Relaxed point defects in TaCu5Ba4La2O14 (P4/mbm)

Each is one defect in a periodic cell, named by the atoms that it adds and removes. Nearby atoms may have rearranged, and its site needn't be the most stable one. Unless it was free, the lattice is the bulk crystal's, which may come from another functional.

One interstitial O atom (Ba16Cu20La8O57Ta4), relaxed in r2SCAN with the lattice free:
105
Lattice="5.5587 -5.5587 0 -11.1338 -0.0164 0 27.8345 0.0409 -24.0659" pbc="T T T"
O 19.484 -2.756 -22.109
O 25.048 -2.752 -22.109
O 16.706 0.023 -22.109
O 22.268 0.028 -22.109
Ba 22.266 -2.754 -21.684
Ba 27.833 -2.746 -21.691
Ba 19.487 0.025 -21.684
Ba 25.054 0.033 -21.69
Cu 19.484 -2.757 -19.731
Cu 25.048 -2.751 -19.73
Cu 16.704 0.022 -19.73
Cu 22.269 0.028 -19.731
O 18.086 -4.149 -19.567
O 20.87 -4.15 -19.553
O 26.435 -4.144 -19.553
O 15.312 -1.376 -19.568
O 18.097 -1.364 -19.553
O 20.879 -1.367 -19.551
O 23.662 -1.358 -19.553
O 23.653 -4.141 -19.546
La 16.7 -2.763 -17.986
La 22.265 -2.753 -17.964
La 13.919 0.018 -17.985
La 19.487 0.025 -17.964
O 12.523 -4.161 -16.356
O 15.305 -4.154 -16.391
O 18.089 -4.153 -16.4
O 20.874 -4.148 -16.391
O 9.742 -1.38 -16.401
O 12.527 -1.378 -16.391
O 15.309 -1.372 -16.421
O 18.091 -1.368 -16.391
Cu 13.919 -2.763 -16.199
Cu 19.488 -2.752 -16.196
Cu 11.13 0.007 -16.196
Cu 16.699 0.017 -16.199
Ba 19.462 -5.525 -14.313
Ba 16.715 -2.778 -14.313
Ba 13.888 -5.526 -14.239
Ba 11.156 -2.794 -14.239
O 8.366 -2.756 -13.832
O 14.024 -2.658 -13.833
O 5.461 -0.103 -13.833
O 11.118 -0.005 -13.832
Cu 11.195 -5.487 -12.041
O 12.522 -4.161 -12.041
Cu 8.354 -2.769 -12.041
Cu 13.848 -2.833 -12.041
Cu 11.131 0.008 -12.041
O 8.366 -2.756 -10.249
O 14.024 -2.658 -10.249
O 5.461 -0.103 -10.249
O 11.118 -0.005 -10.249
Ba 8.328 -5.542 -9.769
Ba 13.888 -5.526 -9.843
Ba 5.581 -2.795 -9.769
Ba 11.156 -2.794 -9.842
Cu 2.786 -2.779 -7.883
Cu 8.354 -2.769 -7.886
Cu -0.003 -0.009 -7.886
Cu 5.566 0.001 -7.883
O 4.171 -4.17 -7.691
O 6.956 -4.169 -7.681
O 9.74 -4.165 -7.691
O 12.523 -4.161 -7.726
O 1.393 -1.394 -7.691
O 4.175 -1.388 -7.661
O 6.957 -1.385 -7.691
O 9.742 -1.38 -7.681
La -0.003 -2.786 -6.118
La 5.566 -2.779 -6.096
La -2.78 -0.008 -6.118
La 2.785 0.002 -6.096
O -1.397 -4.182 -4.529
O 1.385 -4.173 -4.535
O 4.167 -4.176 -4.529
O 6.952 -4.165 -4.515
O -4.171 -1.397 -4.529
O -1.388 -1.4 -4.531
O 1.394 -1.391 -4.529
O 4.179 -1.392 -4.514
Cu -2.784 -2.789 -4.351
Cu 2.781 -2.784 -4.352
Cu -5.563 -0.01 -4.352
Cu 0.001 -0.005 -4.351
Ba -5.569 -2.795 -2.39
Ba -0.002 -2.787 -2.397
Ba -8.348 -0.016 -2.392
Ba -2.781 -0.007 -2.398
O -2.784 -2.789 -1.973
O 2.78 -2.785 -1.973
O -5.562 -0.01 -1.973
O 0 -0.005 -1.973
O -3.949 -4.414 -0.01
O 1.617 -4.406 -0.005
O -6.731 -3.958 -0.007
O -1.164 -3.95 -0.008
Ta -2.785 -2.791 -0.008
Ta 2.782 -2.783 -0.008
O -4.406 -1.632 -0.007
O 1.161 -1.624 -0.008
O -7.187 -1.176 -0.011
O -1.62 -1.168 -0.005
Ta -5.565 -0.011 -0.008
Ta 0.002 -0.003 -0.008
